Relaxed structures from a DFT study of gaseous n-C4F9; name: nonafluorobutyl radical

They can include metastable forms and fragments. An ion may have rearranged or come apart. Learned potentials proposed many of the starting structures.

The neutral form of the molecule with SMILES F[C](F)C(F)(F)C(F)(F)C(F)(F)F (4 C and 9 F atoms, doublet), relaxed in ωB97X-D3(BJ):
13
pbc="F F F"
F -2.719 -0.705 0.388
C -2.082 0.445 0.516
F -2.055 0.868 1.766
C -0.771 0.562 -0.255
F -0.317 1.826 -0.116
F -1.03 0.316 -1.557
C 0.347 -0.423 0.219
F -0.083 -1.683 0.002
F 0.532 -0.245 1.544
C 1.735 -0.266 -0.479
F 2.269 0.927 -0.214
F 1.618 -0.409 -1.8
F 2.555 -1.214 -0.014

The cation of the molecule with SMILES F[C](F)C(F)(F)C(F)(F)C(F)(F)F (4 C and 9 F atoms, charge +1, singlet), relaxed in ωB97X-D3(BJ):
13
pbc="F F F"
F 1.113 2.341 -0.044
C 1.207 1.137 -0.333
F 1.745 0.853 -1.417
C 0.842 0.022 0.708
F 1.987 -0.614 0.955
F 0.383 0.638 1.788
C -0.222 -0.978 0.121
F 0.345 -1.567 -0.943
F -0.511 -1.867 1.06
C -1.491 -0.204 -0.352
F -0.979 0.928 -0.981
F -2.228 0.194 0.66
F -2.19 -0.882 -1.224

The anion of the molecule with SMILES F[C](F)C(F)(F)C(F)(F)C(F)(F)F (4 C and 9 F atoms, charge -1, singlet), relaxed in ωB97X-D3(BJ):
13
pbc="F F F"
F 2.924 0.164 -0.663
C 1.539 -0.069 -0.873
F 1.481 -1.488 -1.035
C 0.928 0.164 0.493
F 1.023 1.494 0.813
F 1.501 -0.499 1.578
C -0.583 -0.206 0.579
F -1.092 0.323 1.73
F -0.754 -1.547 0.65
C -1.502 0.304 -0.573
F -1.349 1.614 -0.788
F -1.32 -0.362 -1.708
F -2.795 0.109 -0.203

The neutral form of the molecule with SMILES F[C]C(F)(F)C(F)(F)C(F)(F)F (4 C and 8 F atoms, singlet), relaxed in ωB97X-D3(BJ):
12
pbc="F F F"
F 2.567 0.969 0.012
C 1.914 0.029 0.61
C 0.905 -0.529 -0.454
F 1.345 -1.79 -0.682
F 0.898 0.138 -1.626
C -0.548 -0.614 0.076
F -0.545 -1.305 1.228
F -1.309 -1.264 -0.821
C -1.178 0.78 0.346
F -2.291 0.656 1.059
F -1.46 1.409 -0.789
F -0.299 1.522 1.041

The cation of the molecule with SMILES F[C]C(F)(F)C(F)(F)C(F)(F)F (4 C and 8 F atoms, charge +1, doublet), relaxed in ωB97X-D3(BJ):
12
pbc="F F F"
F 2.167 1.26 0.575
C 1.277 0.444 1.036
C 0.842 -0.712 0.148
F 1.831 -1.173 -0.597
F 0.312 -1.684 0.906
C -0.308 -0.239 -0.829
F 0.134 0.704 -1.647
F -0.819 -1.269 -1.496
C -1.508 0.372 -0.037
F -1.914 1.523 -0.261
F 0.161 1.091 1.454
F -2.175 -0.317 0.749

The anion of the molecule with SMILES F[C]C(F)(F)C(F)(F)C(F)(F)F (4 C and 8 F atoms, charge -1, doublet), relaxed in ωB97X-D3(BJ):
12
pbc="F F F"
F 3.086 0.29 -0.158
C 1.798 0.501 0.39
C 0.963 -0.51 -0.298
F 1.367 -1.846 -0.153
F 0.882 -0.373 -1.692
C -0.501 -0.493 0.209
F -0.575 -0.96 1.479
F -1.255 -1.326 -0.562
C -1.24 0.877 0.2
F -2.564 0.653 0.391
F -1.115 1.499 -0.975
F -0.845 1.69 1.17
